Relaxed point defects in Zr2N2In (R3m)

Each is one defect in a periodic cell, named by the atoms that it adds and removes. Nearby atoms may have rearranged, and its site needn't be the most stable one. Unless it was free, the lattice is the bulk crystal's, which may come from another functional.

One In vacancy (In17N36Zr36), relaxed in r2SCAN:
89
Lattice="-3.2575 3.7615 16.7453 -8.1438 -4.7018 16.7453 -1.6288 -0.9404 33.4906" pbc="T T T"
Zr -1.639 -0.947 5.262
N -1.628 -0.94 8.982
In -1.631 -0.942 11.254
In -6.518 -3.763 14.333
In -4.888 -0.971 14.274
In -1.629 -0.941 14.272
In -3.226 1.896 14.274
Zr -8.143 -4.702 16.777
Zr -6.511 -1.878 16.779
Zr -3.252 -1.878 16.767
Zr -4.884 0.943 16.751
N -4.881 -2.818 18.056
N -3.256 0.002 18.053
Zr -6.512 -3.76 19.337
Zr -4.886 -0.94 19.343
Zr -1.63 -0.941 19.334
Zr -3.259 1.88 19.347
N -8.143 -4.702 20.691
N -6.527 -1.879 20.69
N -3.243 -1.873 20.686
N -4.878 0.941 20.683
Zr -8.137 -2.83 22.016
Zr -4.883 -2.819 22.009
Zr -6.502 0.009 22.013
Zr -3.277 0 22.018
N -6.521 -3.765 23.33
N -4.885 -0.94 23.334
N -1.626 -0.939 23.309
N -3.249 1.88 23.314
Zr -8.141 -4.7 24.77
Zr -6.508 -1.883 24.754
Zr -3.264 -1.885 24.763
Zr -4.889 0.938 24.764
N -8.137 -2.821 25.747
N -4.888 -2.822 25.738
N -6.513 -0.007 25.748
N -3.261 -0.005 25.743
In -8.135 -2.863 27.998
In -4.886 -2.821 27.999
In -6.476 0.007 27.996
In -3.298 -0.003 27.993
In -8.163 -2.809 31.023
In -4.882 -2.819 31.002
In -6.542 0.013 31.019
In -3.228 0.019 31.02
Zr -9.77 -3.762 33.512
Zr -6.511 -3.759 33.502
Zr -8.14 -0.939 33.525
Zr -4.883 -0.94 33.497
N -8.141 -4.701 34.804
N -9.772 -1.882 34.805
N -6.507 -1.881 34.792
N -3.259 -1.882 34.79
N -4.884 0.94 34.799
Zr -8.141 -2.819 36.079
Zr -4.886 -2.821 36.094
Zr -6.514 0 36.088
Zr -3.259 -0.002 36.092
N -9.766 -3.767 37.44
N -6.527 -3.768 37.436
N -8.148 -0.952 37.435
N -4.882 -0.934 37.428
Zr -8.139 -4.699 38.764
Zr -9.777 -1.871 38.761
Zr -6.501 -1.874 38.759
Zr -4.895 0.923 38.764
N -8.148 -2.826 40.06
N -4.892 -2.825 40.074
N -6.514 0 40.079
N -3.254 0.008 40.059
Zr -8.142 -0.933 41.499
Zr -4.89 -0.942 41.509
Zr -9.754 -3.77 41.561
Zr -6.531 -3.771 41.556
N -8.145 -4.703 42.425
N -9.769 -1.875 42.492
N -6.52 -1.876 42.493
N -4.892 0.94 42.489
In -9.804 -1.852 44.744
In -6.489 -1.851 44.742
In -4.909 0.906 44.739
In -9.771 -1.904 47.768
Zr -11.4 -2.819 50.258
N -9.774 -3.761 51.55
N -8.14 -0.934 51.538
Zr -9.77 -1.88 52.825
N -11.403 -2.813 54.185
N -9.778 -1.882 56.806
Zr -11.399 -2.801 58.307
